Relaxed structures from a DFT study of interstitial Ag in GaAlAs2 (P-4m2)

They can include metastable forms and reference structures, such as a clean host or a free molecule. Learned potentials proposed many of the starting structures, and made any amorphous part.

A periodic cell (AgAl12As24Ga12, charge +1), relaxed in r2SCAN:
49
Lattice="-4.0142 -8.0284 -5.6691 4.0142 -8.0284 5.6691 -8.0284 4.0142 5.6691" pbc="T T T"
Al -6.027 -6.086 -2.829
Al -2.009 -5.984 -2.796
As -2.013 -11.997 -1.374
As -6.02 -8.07 -1.395
As -1.992 -7.968 -1.365
As -6.032 -4.073 -1.428
As -2.017 -3.965 -1.381
Ga -0.001 -12.046 0.024
Ga -4.013 -8.051 0.025
Ga -8.016 -8.027 0.025
Ga -4.053 -4.08 0.017
Ga -8.007 -4.028 0.027
Ga 0.01 -4.033 0.033
Ga 0.005 -8.038 0.055
Ag -2.026 -1.18 0.571
As 0.01 -14.039 1.448
As -4.024 -10.061 1.422
As -0.014 -10.055 1.439
As -4.025 -6.061 1.441
As -8.006 -6.022 1.444
As -0.008 -6.023 1.444
As -8.052 -2.016 1.441
As -4.163 -2.117 1.5
As 0.125 -2.084 1.536
Al -2.023 -10.108 2.827
Al -6.017 -10.021 2.838
Al -2.021 -6.058 2.832
Al -9.928 -5.956 2.948
Al -6.015 -6.027 2.863
Al -6.125 -1.997 2.941
Al -2.019 -2.117 2.987
As 2.014 -7.926 4.08
As -5.953 -12.05 4.211
As -2.102 -8.087 4.198
As -6.042 -8.036 4.261
As -2.027 -4.118 4.314
As -6.041 -4.032 4.286
As -6.021 0.014 4.287
Ga -7.878 -11.974 5.646
Ga -0.165 -7.971 5.607
Ga -4.053 -8.05 5.688
Ga -4.045 -4.025 5.709
Ga -0.013 -4.04 5.702
As -4.018 -6.045 7.095
As -0.015 -6.049 7.104
As -4.004 -2 7.096
Al -6.026 -6.01 8.479
Al -2.022 -6.046 8.508
Al -6.014 -1.855 8.461

A periodic cell (AgAl12As24Ga12, charge +1), relaxed in HSE06:
49
Lattice="-4.0142 -8.0284 -5.6691 4.0142 -8.0284 5.6691 -8.0284 4.0142 5.6691" pbc="T T T"
Al -6.018 -6.055 -2.824
Al -1.984 -10.144 -2.726
Al -1.989 -5.928 -2.73
As -5.895 -4.011 -1.477
As -6.005 -8.03 -1.396
As -1.986 -8.035 -1.382
As -1.975 -3.949 -1.355
As -2.001 -12.118 -1.348
Ga -7.857 -4.016 -0.085
Ga -4.028 -12.047 0.039
Ga -4.009 -8.031 0.031
Ga -3.976 -4.011 0.061
As 0.007 -14.042 1.44
As -4.001 -10.037 1.44
As 0.016 -10.032 1.424
As -7.991 -6.051 1.439
As -3.994 -6.028 1.447
As 0.008 -6.024 1.44
Ag -9.993 -4.028 1.376
As -7.997 -1.983 1.434
As 0.007 -2.021 1.45
As -3.999 -2 1.453
Al -6.011 -10.018 2.835
Al -1.987 -10.004 2.827
Al -5.991 -6.013 2.864
Al -1.99 -6.018 2.859
Al -5.999 -2.015 2.866
Al -2 -2.002 2.874
As -5.999 -12.044 4.212
As 1.928 -8.034 4.203
As -6.014 -8.027 4.25
As -2.005 -8.025 4.26
As -5.995 -4.013 4.263
As -1.993 -4.014 4.261
As -6.003 -0.006 4.257
Ga 3.902 -8.031 5.585
Ga -7.994 -8.022 5.689
Ga -4.015 -8.013 5.664
Ga -0.023 -8.034 5.702
Ga -7.983 -4.007 5.688
Ga -3.994 -4.019 5.686
Ga -7.977 -0.012 5.699
Ga -4.005 -0.02 5.673
As -3.997 -6.025 7.096
As 0.007 -6.03 7.111
As -3.999 -2.014 7.098
Al -6.006 -6.03 8.486
Al -1.999 -6.045 8.51
Al -6.008 -2.005 8.49

A periodic cell (AgAl12As24Ga12, net moment 1 μB), relaxed in HSE06:
49
Lattice="-4.0142 -8.0284 -5.6691 4.0142 -8.0284 5.6691 -8.0284 4.0142 5.6691" pbc="T T T"
Al -6.011 -6.053 -2.83
Al -1.985 -10.117 -2.743
Al -1.995 -5.955 -2.743
As -5.906 -4.009 -1.488
As -2.015 -12.105 -1.364
As -5.976 -8.034 -1.4
As -1.989 -8.034 -1.359
As -1.99 -3.96 -1.369
Ga -7.857 -4.011 -0.059
Ga -7.992 -8.049 0.004
Ga -3.982 -8.033 0.067
Ga -3.992 -4.004 0.051
As -0.003 -14.034 1.43
As -4.012 -10.057 1.449
As 0.019 -10.039 1.412
As -7.988 -6.057 1.435
As 0.01 -6.008 1.435
Ag -9.992 -4.026 1.388
As -8 -1.966 1.436
As -0.004 -2.042 1.444
As -4 -6.007 1.451
As -4.001 -2.006 1.453
Al -6.015 -10.035 2.839
Al -1.979 -10.006 2.814
Al -1.986 -6.013 2.849
Al -5.996 -6.015 2.863
Al -6.002 -2.008 2.861
Al -1.995 -2.009 2.869
As -5.988 -12.046 4.224
As -1.987 -8.024 4.244
As 1.941 -8.034 4.202
As -6.01 -8.033 4.25
As -6.005 -4.011 4.257
As -2.005 -4.018 4.268
As -5.998 0 4.256
Ga 3.92 -8.035 5.604
Ga -8.008 -8.026 5.68
Ga -3.991 -8.009 5.667
Ga -0.003 -8.035 5.704
Ga -7.985 -4.004 5.704
Ga -4.008 -4.018 5.691
Ga -0.024 -4.028 5.711
Ga -7.99 -0.01 5.689
As -4.006 -6.02 7.1
As 0.002 -6.03 7.115
As -4.004 -2.018 7.099
Al -6.015 -6.027 8.492
Al -2.001 -6.032 8.51
Al -6.011 -2.007 8.495

A periodic cell (AgAl12As24Ga12, charge -1), relaxed in HSE06:
49
Lattice="-4.0142 -8.0284 -5.6691 4.0142 -8.0284 5.6691 -8.0284 4.0142 5.6691" pbc="T T T"
Al -5.983 -5.982 -2.871
As -6.062 -8.006 -1.501
As -1.992 -8.001 -1.513
As -1.974 -3.979 -1.454
As -1.92 -11.989 -1.441
As -6.016 -4.011 -1.424
Ga -4.051 -8.029 -0.114
Ga -3.922 -12.008 -0.031
Ga -8.021 -7.997 -0.029
Ga -8.006 -4.002 0.009
Ga -3.988 -3.971 -0.038
Ga -1.583 -8.003 1.128
As -3.968 -6.011 1.322
As -3.936 -1.932 1.324
As 0.04 -14.005 1.381
As 0.068 -10.05 1.414
As -3.987 -10.032 1.398
As -7.988 -6.012 1.416
As -7.987 -1.996 1.431
As 0.044 -1.95 1.373
As 0.044 -5.858 1.456
Al -5.981 -10.007 2.814
Al -1.961 -10.032 2.845
Al -10.006 -5.99 2.802
Al -5.929 -6.018 2.766
Al -1.995 -5.965 2.847
Al -10.014 -1.973 2.813
Al -5.913 -1.96 2.758
Al -1.965 -1.987 2.783
As -5.609 -3.988 3.976
As -5.982 -12.012 4.226
As -5.948 -7.998 4.223
As 2.061 -7.966 4.195
As -1.902 -3.951 4.246
As -6.001 0.026 4.205
As -1.993 -8.001 4.277
Ag -7.599 -3.805 5.356
Ga -7.992 -11.99 5.644
Ga -7.957 -7.985 5.648
Ga 0.064 -7.961 5.617
Ga -8.008 0.065 5.64
Ga -3.971 -8.002 5.71
Ga -3.889 -3.964 5.653
As -3.977 -5.967 7.085
As 0.045 -5.973 7.055
As -3.974 -1.962 7.071
Al -5.993 -5.98 8.489
Al -1.96 -5.988 8.479
Al -5.981 -1.937 8.478

A periodic cell (AgAl12As24Ga12, charge +1), relaxed in DD-RSH-CAM:
49
Lattice="-4.0142 -8.0284 -5.6691 4.0142 -8.0284 5.6691 -8.0284 4.0142 5.6691" pbc="T T T"
Al -6.016 -6.054 -2.825
Al -1.984 -10.151 -2.721
Al -1.987 -5.919 -2.726
As -5.902 -4.012 -1.483
As -2 -12.121 -1.355
As -6.003 -8.03 -1.403
As -1.987 -8.034 -1.382
As -1.974 -3.946 -1.359
Ga -7.856 -4.014 -0.09
Ga -4.028 -12.049 0.038
Ga -4.011 -8.03 0.033
Ga -3.978 -4.008 0.058
As 0.005 -14.042 1.444
As -3.998 -10.039 1.444
As 0.016 -10.032 1.425
As -7.985 -6.049 1.446
As -3.991 -6.023 1.448
As 0.006 -6.022 1.442
Ag -9.999 -4.027 1.385
As -7.99 -1.983 1.442
As -3.997 -2.001 1.457
As 0.003 -2.023 1.456
Al -6.008 -10.016 2.835
Al -1.984 -10.006 2.827
Al -5.985 -6.016 2.864
Al -1.99 -6.019 2.859
Al -5.993 -2.013 2.868
Al -2.001 -2.004 2.874
As -6.001 -12.044 4.205
As -6.013 -8.028 4.248
As 1.924 -8.034 4.194
As -2.005 -8.027 4.253
As -5.996 -4.015 4.256
As -1.995 -4.016 4.256
As -6.002 -0.004 4.254
Ga 3.891 -8.033 5.579
Ga -7.995 -8.023 5.689
Ga -4.012 -8.013 5.668
Ga -0.024 -8.034 5.701
Ga -7.983 -4.007 5.69
Ga -3.995 -4.017 5.686
Ga -7.978 -0.01 5.698
Ga -4.001 -0.019 5.676
As -3.999 -6.024 7.104
As 0.008 -6.03 7.115
As -3.999 -2.013 7.105
Al -6.009 -6.029 8.486
Al -1.997 -6.046 8.509
Al -6.01 -2.007 8.489

A periodic cell (AgAl12As24Ga12, net moment 1 μB), relaxed in DD-RSH-CAM:
49
Lattice="-4.0142 -8.0284 -5.6691 4.0142 -8.0284 5.6691 -8.0284 4.0142 5.6691" pbc="T T T"
Al -6.009 -6.054 -2.831
Al -1.985 -10.126 -2.735
Al -1.993 -5.944 -2.739
As -5.904 -4.011 -1.497
As -2.016 -12.113 -1.368
As -5.978 -8.034 -1.405
As -1.99 -8.033 -1.364
As -1.988 -3.953 -1.372
Ga -7.849 -4.011 -0.067
Ga -7.991 -8.047 0.007
Ga -3.985 -8.03 0.066
Ga -3.991 -4.004 0.051
As -0.003 -14.035 1.435
As 0.019 -10.04 1.417
As -7.985 -6.054 1.443
As 0.008 -6.009 1.438
Ag -9.994 -4.026 1.393
As -7.992 -1.969 1.441
As -4.009 -10.053 1.453
As -3.999 -6.007 1.455
As -4.001 -2.005 1.457
As -0.007 -2.043 1.45
Al -6.014 -10.033 2.839
Al -1.979 -10.006 2.815
Al -5.993 -6.016 2.865
Al -1.987 -6.015 2.85
Al -5.997 -2.007 2.863
Al -1.997 -2.009 2.869
As -5.992 -12.046 4.215
As -6.011 -8.033 4.248
As -1.991 -8.026 4.242
As 1.938 -8.035 4.192
As -6.006 -4.012 4.252
As -2.005 -4.018 4.26
As -5.997 0.001 4.254
Ga 3.907 -8.037 5.6
Ga -8.01 -8.026 5.681
Ga -3.993 -8.009 5.671
Ga -0.004 -8.035 5.701
Ga -7.986 -4.006 5.705
Ga -4.008 -4.016 5.691
Ga -0.024 -4.028 5.714
Ga -7.991 -0.009 5.688
As -4.005 -6.019 7.105
As 0.005 -6.032 7.118
As -4.004 -2.015 7.104
Al -6.014 -6.027 8.489
Al -1.998 -6.034 8.508
Al -6.013 -2.009 8.492

A periodic cell (AgAl12As24Ga12, charge -1), relaxed in DD-RSH-CAM:
49
Lattice="-4.0142 -8.0284 -5.6691 4.0142 -8.0284 5.6691 -8.0284 4.0142 5.6691" pbc="T T T"
Al -5.985 -5.984 -2.873
As -6.065 -8.007 -1.508
As -1.987 -8 -1.513
As -1.974 -3.98 -1.459
As -1.918 -11.988 -1.447
As -6.02 -4.018 -1.425
Ga -4.053 -8.033 -0.119
Ga -3.919 -12.003 -0.031
Ga -8.024 -7.995 -0.031
Ga -8.008 -4.005 0.014
Ga -3.988 -3.972 -0.039
Ga -1.581 -8.003 1.13
As -3.964 -6.016 1.322
As -3.933 -1.933 1.327
As 0.04 -14.005 1.387
As -3.983 -10.029 1.407
As 0.064 -10.046 1.419
As -7.989 -6.016 1.426
As -7.989 -1.995 1.434
As 0.045 -1.949 1.375
As 0.038 -5.862 1.468
Al -5.982 -10.007 2.814
Al -10.008 -5.988 2.804
Al -5.926 -6.021 2.762
Al -10.014 -1.974 2.814
Al -5.913 -1.958 2.752
Al -1.964 -1.987 2.782
Al -1.959 -10.039 2.851
Al -2.001 -5.958 2.854
As -5.598 -3.988 3.959
As -5.98 -12.012 4.222
As -5.948 -7.998 4.217
As 2.059 -7.966 4.188
As -1.905 -3.945 4.246
As -6.006 0.024 4.198
As -1.993 -8.001 4.268
Ag -7.585 -3.803 5.352
Ga -7.992 -11.988 5.642
Ga -7.955 -7.983 5.647
Ga 0.064 -7.96 5.616
Ga -8.01 0.06 5.642
Ga -3.971 -8 5.709
Ga -3.893 -3.964 5.657
As -3.978 -5.969 7.094
As 0.043 -5.97 7.057
As -3.975 -1.959 7.076
Al -5.995 -5.98 8.49
Al -1.96 -5.988 8.479
Al -5.981 -1.937 8.479

A periodic cell (AgAl12As24Ga12, net moment 1 μB), relaxed in HSE06:
49
Lattice="-4.0142 -8.0284 -5.6691 4.0142 -8.0284 5.6691 -8.0284 4.0142 5.6691" pbc="T T T"
Al -2.07 -6.041 -2.916
Al -6.029 -6.047 -2.846
As -2.016 -12.042 -1.442
As -2.022 -8.076 -1.431
As -6.02 -8.034 -1.417
As -6.042 -4.055 -1.433
As -2.024 -4.015 -1.443
Ga -4.013 -8.041 0.003
Ga -8.048 -4.047 -0.035
Ga -4.026 -4.045 -0.03
Ga 0.009 -8.195 0.095
Ga -0.006 -3.903 0.087
As -0.045 -14.074 1.37
As -4.016 -10.042 1.417
As -8.027 -6.034 1.406
As -4.001 -6.032 1.407
As 0.016 -6.041 1.446
As -8.018 -2.024 1.353
As -3.962 -2.023 1.356
As -0.022 -10.177 1.474
As -0.005 -1.916 1.468
Al -6.025 -10.052 2.822
Al -10.019 -6.035 2.823
Al -6.013 -6.048 2.803
Al -2 -6.025 2.829
Al -5.933 -2.014 2.762
Al -2.038 -10.065 2.863
Al -2.022 -2.004 2.853
As -6.032 -12.067 4.205
As -6.026 -8.045 4.213
As -2.001 -8.031 4.224
As 2.018 -8.046 4.201
As -5.991 -4.064 4.226
As -2.001 -4.021 4.234
As -6.002 0.031 4.237
Ag -8.012 -2.043 4.288
Ga -8.034 -8.073 5.627
Ga -4.013 -8.048 5.622
Ga 0.019 -8.023 5.628
Ga -3.997 -4.043 5.665
Ga 0.001 -4.018 5.662
Ga -4.007 -0.016 5.668
As -4.016 -6.052 7.07
As 0.007 -6.033 7.064
As -4.005 -2.031 7.065
Al -6.011 -6.044 8.489
Al -2.003 -6.029 8.465
Al -5.993 -2.011 8.498
Ga -4.015 -4.01 11.294

A periodic cell (AgAl12As24Ga12, net moment 1 μB), relaxed in DD-RSH-CAM:
49
Lattice="-4.0142 -8.0284 -5.6691 4.0142 -8.0284 5.6691 -8.0284 4.0142 5.6691" pbc="T T T"
Al -2.083 -6.042 -2.926
Al -6.033 -6.039 -2.849
As -2.012 -12.054 -1.455
As -2.023 -8.063 -1.427
As -6.025 -8.029 -1.435
As -6.033 -4.053 -1.435
As -2.021 -4.023 -1.445
Ga -8.018 -8.032 0.005
Ga -4.024 -8.043 0.003
Ga -4.021 -4.05 -0.019
Ga -8.041 -4.047 -0.031
Ga 0.012 -8.196 0.109
Ga -0.002 -3.896 0.1
As -0.053 -14.075 1.357
As -4.019 -10.049 1.415
As -8.028 -6.032 1.42
As -3.999 -6.039 1.415
As 0.012 -6.041 1.44
As -8.023 -2.023 1.352
As -3.953 -2.017 1.358
As -0.018 -10.175 1.491
As 0.002 -1.912 1.481
Al -6.025 -10.05 2.816
Al -10.011 -6.03 2.844
Al -6.01 -6.047 2.811
Al -1.996 -6.026 2.833
Al -5.926 -2.018 2.751
Al -2.047 -10.07 2.86
Al -2.018 -2.007 2.858
As -6.028 -12.057 4.202
As -6.032 -8.048 4.21
As -2.002 -8.04 4.212
As 2.006 -8.048 4.195
As -5.992 -4.059 4.224
As -1.995 -4.023 4.231
As -6 0.021 4.227
Ag -8.013 -2.039 4.277
Ga -8.036 -8.064 5.63
Ga -4.015 -8.045 5.619
Ga 0.012 -8.018 5.63
Ga -3.995 -4.038 5.666
Ga 0.011 -4.025 5.659
As -4.015 -6.054 7.069
As -0.002 -6.034 7.074
As -4.008 -2.023 7.068
Al -6.003 -6.048 8.495
Al -2.009 -6.025 8.476
Al -5.998 -2.02 8.491
Ga -4.022 -4.021 11.287
